Relaxed surfaces of TeMg2O5 (Cmcm)

Miller indices refer to the conventional cell with roughly a = 3.8 Å, b = 9.8 Å, c = 9.9 Å. A slab's termination, or an adsorbate's site, needn't be the most stable one. Unless it was free, the lattice is the bulk crystal's, which may come from another functional.

A (010) slab (8 Mg, 20 O and 4 Te atoms), relaxed in r2SCAN:
32
Lattice="3.8752 0 0 0 9.8929 0 0 0 23.4388" pbc="T T F"
O 0 6.047 7.161
O 0 8.792 7.161
Mg 0 0.492 8.251
Mg 0 4.455 8.251
Te 0 7.42 8.38
O 1.938 1.047 8.505
O 1.938 3.9 8.505
O 1.938 7.42 8.98
O 0 2.473 9.402
Te 1.938 2.473 9.805
O 0 5.94 9.763
O 0 8.9 9.763
Mg 1.938 5.722 10.383
Mg 1.938 9.117 10.383
O 1.938 1.139 11.105
O 1.938 3.808 11.105
O 1.938 6.085 12.334
O 1.938 8.754 12.334
Mg 1.938 0.776 13.056
Mg 1.938 4.171 13.056
Te 1.938 7.42 13.633
O 0 0.993 13.676
O 0 3.953 13.676
O 0 7.42 14.037
O 1.938 2.473 14.459
O 1.938 5.993 14.934
O 1.938 8.846 14.934
Te 0 2.473 15.059
Mg 0 5.438 15.188
Mg 0 9.401 15.188
O 0 1.101 16.278
O 0 3.846 16.278
